Orthorhombic TaNi2B4 from first principles

This crystal was derived from TaCo2B4 (Immm; itself a constructed crystal) by replacing Co by Ni.

r2SCAN: meta-GGA DFT, gave the structure
HSE12: hybrid DFT, relaxed for itself
PBEsol: plane-wave DFT, relaxed for itself

Computing times, on virtual CPUs of a shared AMD EPYC server
Method | k-points | One run
r2SCAN | 13×13×13 | 78 s on 1 CPU
PBEsol | 13×13×13 | 66 s on 1 CPU
r2SCAN (second run) | 13×13×13 | 54 s on 1 CPU
HSE12 | 11×11×11 | 35 s on 8 CPUs
PBEsol+DMFT (w2dynamics) | 12×12×12 | not given
One run is the wall time to compute the 7-atom cell from scratch, at fixed geometry with those k-points, plus any analysis of its bands, orbitals and charges, which differs between methods. DMFT's k-points and times are for primitive cells, which can have fewer atoms, and one run covers its bands and all the iterations of its loop.

The properties listed below are for a state with no moment on Ni. HSE12 tends to make a metal's bands too wide and its moments too large, so a GGA is often nearer to measurement. HSE12 is a refit of the screened hybrid HSE06, with more exact exchange. The density of states is a broadened average over interpolated bands, and can be 20% or more from the value at the Fermi level itself.

Formation energy (eV/atom): r2SCAN gives −0.446, PBEsol gives −0.488
Volume per atom (Å³): r2SCAN gives 8.57, HSE12 gives 8.50, PBEsol gives 8.49
Bulk modulus (GPa): r2SCAN gives 285, PBEsol gives 290
Density of states at E_F (states/eV per atom): r2SCAN gives 0.37, HSE12 gives 0.21, PBEsol gives 0.39
Shear modulus (GPa): r2SCAN gives 146, PBEsol gives 143
Debye temperature from elasticity (K): r2SCAN gives 637, PBEsol gives 631

It has no band gap in r2SCAN. It has none in HSE12 either. The machine-learned potential SevenNet-0 disagrees on the shear modulus, giving 59 GPa. Dynamical mean-field theory (PBEsol+DMFT in w2dynamics; U = 8.5 eV and J = 0.93 eV on Ni d) describes the paramagnet at 600 K. Such results depend on U and J. The paramagnet is a Fermi liquid. It has a mass enhancement of 1.2 and no large unscreened d moment.

At 0 K, PBEsol finds no imaginary vibration at the zone centre.

The crystal is orthorhombic (Immm). Its primitive cell in JSON:
{"lattice_angstrom": [[-3.0279, 0.0, 0.0], [0.0, 3.1816, 0.0], [1.514, -1.5908, -6.2293]], "species": ["B", "B", "B", "B", "Ni", "Ni", "Ta"], "fractional": [[0.5739, 0.5739, 0.1477], [0.4261, 0.4261, 0.8523], [0.1463, 0.6463, 0.2926], [0.8537, 0.3537, 0.7074], [0.3121, 0.8121, 0.6241], [0.6879, 0.1879, 0.3759], [0.0, 0.0, 0.0]]}